Relaxed surfaces of MgScAlO4 (C2/m)

Miller indices refer to the conventional cell with roughly a = 16.8 Å, b = 3.2 Å, c = 5.6 Å, beta = 96.4°. A slab's termination, or an adsorbate's site, needn't be the most stable one. Unless it was free, the lattice is the bulk crystal's, which may come from another functional.

A (100) slab (4 Al, 4 Mg, 16 O and 4 Sc atoms), relaxed in r2SCAN+rVV10:
28
Lattice="3.2285 0 0 0 5.6372 0 0 0 29.6036" pbc="T T F"
O 0 0.861 7.383
O 1.614 3.965 7.512
Mg 1.614 1.905 7.723
Al 0 4.811 7.839
O 0 4.787 9.646
O 1.614 1.913 9.724
Sc 0 1.025 10.734
Sc 1.614 3.794 10.669
O 0 2.91 11.652
O 1.614 0.031 11.793
Al 1.614 0.051 13.644
Mg 0 2.909 13.601
O 0 0.929 13.805
O 1.614 3.923 13.939
O 1.614 0.045 15.664
O 0 3.039 15.798
Mg 0 1.059 16.002
Al 1.614 3.917 15.959
O 1.614 3.937 17.811
O 0 1.058 17.952
Sc 1.614 0.174 18.935
Sc 0 2.942 18.87
O 1.614 2.055 19.88
O 0 4.818 19.958
Al 0 4.794 21.764
Mg 1.614 2.063 21.881
O 1.614 0.003 22.092
O 0 3.107 22.22

A (100) slab (6 Al, 6 Mg, 24 O and 6 Sc atoms), relaxed in r2SCAN+rVV10 with the first 16 atoms held:
42
Lattice="3.2285 0 0 0 5.6372 0 0 0 37.7989" pbc="T T F"
O 1.614 3.913 13.958
O 1.614 0.055 15.645
O 0 3.037 15.821
Mg 0 1.058 16.017
Al 1.614 3.924 15.952
O 1.614 3.973 17.8
O 0 1.04 17.965
Sc 0 2.962 18.816
Sc 1.614 0.171 18.983
O 1.614 2.093 19.834
O 0 4.797 19.998
Mg 1.614 2.075 21.782
Al 0 4.847 21.847
O 1.614 0.096 21.978
O 0 3.078 22.154
O 0 4.858 23.841
O 0 0.851 7.385
O 1.614 3.954 7.517
Mg 1.614 1.893 7.729
Al 0 4.802 7.842
O 0 4.779 9.649
O 1.614 1.899 9.732
Sc 0 1.013 10.746
Sc 1.614 3.784 10.667
O 0 2.905 11.657
O 1.614 0.013 11.799
Mg 0 2.901 13.604
Al 1.614 0.048 13.65
O 0 0.928 13.797
O 1.614 2.206 24.002
Al 0 3.085 24.149
Mg 1.614 0.232 24.195
O 0 3.121 26
O 1.614 0.229 26.142
Sc 1.614 2.12 27.053
Sc 0 4.986 27.132
O 0 1.235 28.067
O 1.614 3.991 28.15
Al 1.614 3.969 29.957
Mg 0 1.24 30.07
O 0 4.816 30.282
O 1.614 2.283 30.414
